Relaxed structures from a DFT study of SiClN(CH3)2 adsorbed on Mo/Si-terminated tetragonal MoSi2(110)

They can include metastable forms and reference structures, such as a clean host or a free molecule. Learned potentials proposed many of the starting structures, and made any amorphous part.

A slab (C2ClH6Mo28NSi57), relaxed in rev-vdW-DF2 with the first 42 atoms held:
95
Lattice="12.0174 0 0 -6.0044 10.4182 0 0 0 25" pbc="T T F"
Si 10.746 0.245 6
Mo 8.155 0.744 6
Si 5.564 1.243 6
Si 3.021 1.733 6
Mo 0.43 2.232 6
Si 9.857 2.732 6
Si 7.314 3.222 6
Mo 4.723 3.721 6
Si 2.132 4.22 6
Si -0.411 4.71 6
Mo -3.002 5.209 6
Si 6.424 5.708 6
Si 3.881 6.198 6
Mo 1.29 6.697 6
Si -1.301 7.197 6
Si -3.844 7.686 6
Mo 5.583 8.186 6
Si 2.992 8.685 6
Si 0.449 9.175 6
Mo -2.142 9.674 6
Si -4.733 10.173 6
Mo 0 0 8.274
Si 9.426 0.499 8.274
Si 6.884 0.989 8.274
Mo 4.293 1.488 8.274
Si 1.702 1.988 8.274
Si -0.841 2.477 8.274
Mo 8.585 2.977 8.274
Si 5.994 3.476 8.274
Si 3.451 3.966 8.274
Mo 0.86 4.465 8.274
Si -1.731 4.964 8.274
Si 7.744 5.454 8.274
Mo 5.153 5.953 8.274
Si 2.562 6.452 8.274
Si 0.019 6.942 8.274
Mo -2.572 7.441 8.274
Si 6.854 7.941 8.274
Si 4.312 8.431 8.274
Mo 1.721 8.93 8.274
Si -0.871 9.429 8.274
Si -3.413 9.919 8.274
Mo 8.155 0.743 10.516
Mo 0.434 2.227 10.507
Mo 4.721 3.718 10.507
Mo 1.287 6.697 10.508
Mo 5.582 8.189 10.509
Mo -2.139 9.689 10.497
Si 10.742 0.245 10.566
Si 5.57 1.242 10.566
Si 3.021 1.732 10.562
Si 9.856 2.719 10.593
Si 7.31 3.211 10.594
Si 2.145 4.215 10.554
Si -0.399 4.704 10.553
Mo 9.012 5.195 10.621
Si 6.411 5.71 10.553
Si 3.868 6.202 10.554
Si -1.299 7.207 10.588
Si -3.84 7.698 10.586
Si 2.992 8.681 10.558
Si 0.442 9.172 10.555
Si -4.73 10.171 10.56
Mo 0.003 0 12.714
Mo 4.29 1.482 12.712
Mo 0.899 4.447 12.697
Mo 5.115 5.969 12.699
Mo -2.561 7.498 12.744
Mo 1.716 8.922 12.702
Si 9.399 0.477 12.815
Si 6.906 0.964 12.818
Si 1.688 1.98 12.813
Si -0.788 2.465 12.8
Mo 8.573 2.909 12.817
Si 5.937 3.48 12.805
Si 3.48 3.966 12.824
Si 2.534 6.448 12.815
Si 0.064 6.943 12.842
Si 6.814 7.96 12.834
Si 4.322 8.438 12.806
Si -0.886 9.436 12.792
Si -3.396 9.92 12.793
Si -1.577 4.973 12.874
Si 7.606 5.517 12.872
Si 8.99 5.072 14.64
N 8.659 3.359 15.149
H -1.292 2.917 15.412
H 6.576 3.717 15.417
H 9.603 1.613 15.9
H 7.133 2.089 15.902
C 9.758 2.705 15.892
C 7.396 3.159 15.894
Cl -2.82 6.164 16.441
H 9.793 3.075 16.931
H 7.505 3.514 16.934

A slab (C2ClH6Mo28NSi57), relaxed in rev-vdW-DF2 with the first 42 atoms held:
95
Lattice="12.0174 0 0 -6.0044 10.4182 0 0 0 25" pbc="T T F"
Si 10.746 0.245 6
Mo 8.155 0.744 6
Si 5.564 1.243 6
Si 3.021 1.733 6
Mo 0.43 2.232 6
Si 9.857 2.732 6
Si 7.314 3.222 6
Mo 4.723 3.721 6
Si 2.132 4.22 6
Si -0.411 4.71 6
Mo -3.002 5.209 6
Si 6.424 5.708 6
Si 3.881 6.198 6
Mo 1.29 6.697 6
Si -1.301 7.197 6
Si -3.844 7.686 6
Mo 5.583 8.186 6
Si 2.992 8.685 6
Si 0.449 9.175 6
Mo -2.142 9.674 6
Si -4.733 10.173 6
Mo 0 0 8.274
Si 9.426 0.499 8.274
Si 6.884 0.989 8.274
Mo 4.293 1.488 8.274
Si 1.702 1.988 8.274
Si -0.841 2.477 8.274
Mo 8.585 2.977 8.274
Si 5.994 3.476 8.274
Si 3.451 3.966 8.274
Mo 0.86 4.465 8.274
Si -1.731 4.964 8.274
Si 7.744 5.454 8.274
Mo 5.153 5.953 8.274
Si 2.562 6.452 8.274
Si 0.019 6.942 8.274
Mo -2.572 7.441 8.274
Si 6.854 7.941 8.274
Si 4.312 8.431 8.274
Mo 1.721 8.93 8.274
Si -0.871 9.429 8.274
Si -3.413 9.919 8.274
Mo 8.149 0.746 10.513
Mo 0.427 2.22 10.54
Mo 4.722 3.722 10.512
Mo -3.001 5.211 10.514
Mo 1.291 6.699 10.52
Mo 5.586 8.199 10.542
Mo -2.136 9.674 10.509
Si 10.732 0.25 10.564
Si 5.564 1.246 10.568
Si 3.022 1.737 10.574
Si 9.856 2.733 10.577
Si 7.313 3.223 10.565
Si 2.13 4.22 10.571
Si -0.411 4.709 10.572
Si 6.426 5.706 10.566
Si 3.879 6.197 10.571
Si -1.296 7.194 10.569
Si -3.835 7.687 10.562
Si 2.986 8.688 10.562
Si 0.445 9.175 10.571
Si -4.723 10.172 10.554
Mo 4.292 1.49 12.723
Mo 8.577 2.979 12.724
Mo 0.858 4.463 12.724
Mo 5.157 5.953 12.72
Mo -2.571 7.445 12.725
Mo 1.723 8.938 12.717
Si 9.39 0.513 12.821
Si 6.903 0.985 12.822
Si 5.968 3.475 12.818
Si 3.479 3.965 12.822
Si -1.759 4.964 12.826
Si 7.771 5.442 12.824
Si 2.525 6.448 12.839
Si 0.046 6.946 12.832
Si 6.863 7.901 12.804
Si 4.303 8.388 12.809
Si -0.897 9.435 12.832
Si -3.387 9.929 12.788
Mo 6.015 10.404 12.767
Si 1.671 1.995 12.861
Si -0.817 2.473 12.864
Si 5.743 9.482 14.997
H -3.288 7.94 15.439
H -3.544 9.711 15.54
N 6.772 8.56 16.036
C -3.807 8.752 16.007
Cl 3.882 9.343 16.025
H 6.84 6.482 16.4
H 5.292 7.273 16.822
C 6.38 7.396 16.823
H -3.401 8.745 17.034
H 6.721 7.501 17.868

A slab (C2ClH6Mo28NSi57), relaxed in rev-vdW-DF2 with the first 42 atoms held:
95
Lattice="12.0174 0 0 -6.0044 10.4182 0 0 0 25" pbc="T T F"
Si 10.746 0.245 6
Mo 8.155 0.744 6
Si 5.564 1.243 6
Si 3.021 1.733 6
Mo 0.43 2.232 6
Si 9.857 2.732 6
Si 7.314 3.222 6
Mo 4.723 3.721 6
Si 2.132 4.22 6
Si -0.411 4.71 6
Mo -3.002 5.209 6
Si 6.424 5.708 6
Si 3.881 6.198 6
Mo 1.29 6.697 6
Si -1.301 7.197 6
Si -3.844 7.686 6
Mo 5.583 8.186 6
Si 2.992 8.685 6
Si 0.449 9.175 6
Mo -2.142 9.674 6
Si -4.733 10.173 6
Mo 0 0 8.274
Si 9.426 0.499 8.274
Si 6.884 0.989 8.274
Mo 4.293 1.488 8.274
Si 1.702 1.988 8.274
Si -0.841 2.477 8.274
Mo 8.585 2.977 8.274
Si 5.994 3.476 8.274
Si 3.451 3.966 8.274
Mo 0.86 4.465 8.274
Si -1.731 4.964 8.274
Si 7.744 5.454 8.274
Mo 5.153 5.953 8.274
Si 2.562 6.452 8.274
Si 0.019 6.942 8.274
Mo -2.572 7.441 8.274
Si 6.854 7.941 8.274
Si 4.312 8.431 8.274
Mo 1.721 8.93 8.274
Si -0.871 9.429 8.274
Si -3.413 9.919 8.274
Mo 0.435 2.231 10.51
Mo 4.718 3.725 10.507
Mo -3.002 5.214 10.518
Mo 1.292 6.694 10.511
Mo 5.588 8.183 10.51
Mo -2.14 9.673 10.511
Si 10.748 0.249 10.572
Mo 8.163 0.755 10.588
Si 5.562 1.248 10.569
Si 3.015 1.735 10.556
Si 9.868 2.737 10.575
Si 7.305 3.226 10.562
Si 2.132 4.221 10.564
Si -0.415 4.709 10.57
Si 6.425 5.709 10.567
Si 3.879 6.199 10.571
Si -1.296 7.197 10.558
Si -3.842 7.689 10.562
Si 2.997 8.678 10.569
Si 0.453 9.177 10.568
Si -4.728 10.17 10.563
Mo 4.261 1.5 12.701
Mo 0.862 4.461 12.715
Mo 5.158 5.944 12.723
Mo -2.567 7.451 12.712
Mo 1.707 8.885 12.719
Mo -5.998 10.409 12.709
Si 1.677 1.984 12.823
Si -0.799 2.472 12.831
Mo 8.584 3.041 12.753
Si 5.971 3.459 12.793
Si 3.473 3.972 12.811
Si -1.756 4.973 12.835
Si 7.763 5.471 12.831
Si 2.526 6.445 12.825
Si 0.029 6.913 12.802
Si 6.845 7.942 12.808
Si 4.353 8.395 12.82
Si -0.9 9.434 12.793
Si -3.403 9.921 12.816
Si 9.442 0.395 12.902
Si 6.775 0.963 13.016
Si 8.648 1.726 14.777
N 7.029 0.882 15.091
H 1.764 9.303 15.073
H 6.096 2.745 15.509
H 0.018 9.481 15.529
C 1.022 9.925 15.621
H 5.044 1.306 15.716
C 6.065 1.703 15.858
Cl 9.746 1.406 16.542
H 1.332 9.92 16.679
H 6.317 1.676 16.931

A slab (C2ClH6Mo28NSi57), relaxed in rev-vdW-DF2 with the first 42 atoms held:
95
Lattice="12.0174 0 0 -6.0044 10.4182 0 0 0 25" pbc="T T F"
Si 10.746 0.245 6
Mo 8.155 0.744 6
Si 5.564 1.243 6
Si 3.021 1.733 6
Mo 0.43 2.232 6
Si 9.857 2.732 6
Si 7.314 3.222 6
Mo 4.723 3.721 6
Si 2.132 4.22 6
Si -0.411 4.71 6
Mo -3.002 5.209 6
Si 6.424 5.708 6
Si 3.881 6.198 6
Mo 1.29 6.697 6
Si -1.301 7.197 6
Si -3.844 7.686 6
Mo 5.583 8.186 6
Si 2.992 8.685 6
Si 0.449 9.175 6
Mo -2.142 9.674 6
Si -4.733 10.173 6
Mo 0 0 8.274
Si 9.426 0.499 8.274
Si 6.884 0.989 8.274
Mo 4.293 1.488 8.274
Si 1.702 1.988 8.274
Si -0.841 2.477 8.274
Mo 8.585 2.977 8.274
Si 5.994 3.476 8.274
Si 3.451 3.966 8.274
Mo 0.86 4.465 8.274
Si -1.731 4.964 8.274
Si 7.744 5.454 8.274
Mo 5.153 5.953 8.274
Si 2.562 6.452 8.274
Si 0.019 6.942 8.274
Mo -2.572 7.441 8.274
Si 6.854 7.941 8.274
Si 4.312 8.431 8.274
Mo 1.721 8.93 8.274
Si -0.871 9.429 8.274
Si -3.413 9.919 8.274
Mo 8.153 0.743 10.514
Mo 0.428 2.214 10.531
Mo 4.726 3.748 10.547
Mo -2.995 5.202 10.512
Mo 1.287 6.696 10.511
Si -3.818 7.676 10.528
Mo 5.587 8.179 10.522
Si 2.965 8.688 10.525
Mo -2.144 9.675 10.522
Si 10.743 0.247 10.58
Si 5.561 1.252 10.578
Si 3.023 1.738 10.579
Si 9.859 2.726 10.569
Si 7.312 3.222 10.579
Si 2.131 4.214 10.578
Si -0.409 4.702 10.569
Si 6.439 5.708 10.573
Si 3.869 6.205 10.559
Si -1.289 7.191 10.566
Si 0.435 9.18 10.566
Si -4.729 10.177 10.585
Mo 4.295 1.509 12.734
Mo 8.588 2.966 12.723
Mo 0.862 4.453 12.722
Mo -2.564 7.423 12.706
Si 6.955 7.958 12.69
Si 4.209 8.437 12.684
Mo 1.701 8.92 12.703
Si 9.382 0.505 12.832
Si 6.909 0.983 12.832
Si 1.663 1.982 12.842
Si -0.818 2.471 12.839
Si -1.74 4.956 12.829
Si 7.798 5.427 12.845
Mo 5.168 6.051 12.789
Si 2.508 6.45 12.846
Si 0.048 6.932 12.83
Si -0.911 9.433 12.845
Mo 5.989 10.37 12.776
Si 5.965 3.498 12.874
Si 3.496 3.99 12.876
Si -3.361 9.931 12.858
Si 5.817 7.116 14.884
Cl 5.718 9.354 15.308
H 6.146 4.68 15.979
N 6.885 6.654 16.147
H 7.911 4.796 16.23
C 6.935 5.237 16.505
H -4.148 8.489 16.508
H -3.108 7.039 16.584
C -4.11 7.441 16.823
H 6.79 5.114 17.592
H -4.243 7.395 17.919

A slab (C2ClH6Mo28NSi57), relaxed in rev-vdW-DF2 with the first 42 atoms held:
95
Lattice="12.0174 0 0 -6.0044 10.4182 0 0 0 25" pbc="T T F"
Si 10.746 0.245 6
Mo 8.155 0.744 6
Si 5.564 1.243 6
Si 3.021 1.733 6
Mo 0.43 2.232 6
Si 9.857 2.732 6
Si 7.314 3.222 6
Mo 4.723 3.721 6
Si 2.132 4.22 6
Si -0.411 4.71 6
Mo -3.002 5.209 6
Si 6.424 5.708 6
Si 3.881 6.198 6
Mo 1.29 6.697 6
Si -1.301 7.197 6
Si -3.844 7.686 6
Mo 5.583 8.186 6
Si 2.992 8.685 6
Si 0.449 9.175 6
Mo -2.142 9.674 6
Si -4.733 10.173 6
Mo 0 0 8.274
Si 9.426 0.499 8.274
Si 6.884 0.989 8.274
Mo 4.293 1.488 8.274
Si 1.702 1.988 8.274
Si -0.841 2.477 8.274
Mo 8.585 2.977 8.274
Si 5.994 3.476 8.274
Si 3.451 3.966 8.274
Mo 0.86 4.465 8.274
Si -1.731 4.964 8.274
Si 7.744 5.454 8.274
Mo 5.153 5.953 8.274
Si 2.562 6.452 8.274
Si 0.019 6.942 8.274
Mo -2.572 7.441 8.274
Si 6.854 7.941 8.274
Si 4.312 8.431 8.274
Mo 1.721 8.93 8.274
Si -0.871 9.429 8.274
Si -3.413 9.919 8.274
Mo 8.152 0.731 10.539
Mo 0.43 2.234 10.513
Mo 4.724 3.723 10.516
Mo -3.003 5.21 10.517
Mo 1.293 6.71 10.542
Mo 5.589 8.186 10.513
Mo -2.148 9.676 10.509
Si 10.748 0.247 10.576
Si 5.564 1.246 10.576
Si 3.021 1.735 10.567
Si 9.856 2.731 10.57
Si 7.314 3.22 10.571
Si 2.134 4.218 10.57
Si -0.414 4.708 10.567
Si 6.429 5.706 10.571
Si 3.889 6.199 10.563
Si -1.307 7.198 10.563
Si -3.846 7.686 10.568
Si 3.006 8.684 10.564
Si 0.439 9.177 10.554
Si -4.732 10.176 10.569
Mo 0.006 0.005 12.723
Mo 4.29 1.489 12.724
Mo 8.585 2.972 12.723
Mo 0.857 4.467 12.72
Mo 5.156 5.959 12.72
Mo -2.57 7.445 12.721
Si 1.677 1.993 12.821
Si -0.813 2.471 12.823
Si 5.972 3.479 12.822
Si 3.483 3.955 12.831
Si -1.765 4.957 12.83
Si 7.772 5.454 12.832
Si 2.555 6.41 12.809
Si -0.001 6.91 12.813
Si 6.834 7.949 12.828
Si 4.35 8.434 12.82
Mo 1.718 8.917 12.766
Si -0.893 9.442 12.792
Si -3.386 9.916 12.825
Si 9.402 0.504 12.857
Si 6.911 0.984 12.866
Si 1.676 7.987 15.007
H -0.73 9.267 15.54
H -1.665 7.741 15.581
Cl 3.36 7.127 15.996
N 0.4 7.568 16.092
C -0.847 8.313 16.075
H -0.469 5.709 16.578
H 1.28 5.838 16.927
C 0.33 6.383 16.939
H -1.17 8.536 17.107
H 0.098 6.663 17.981
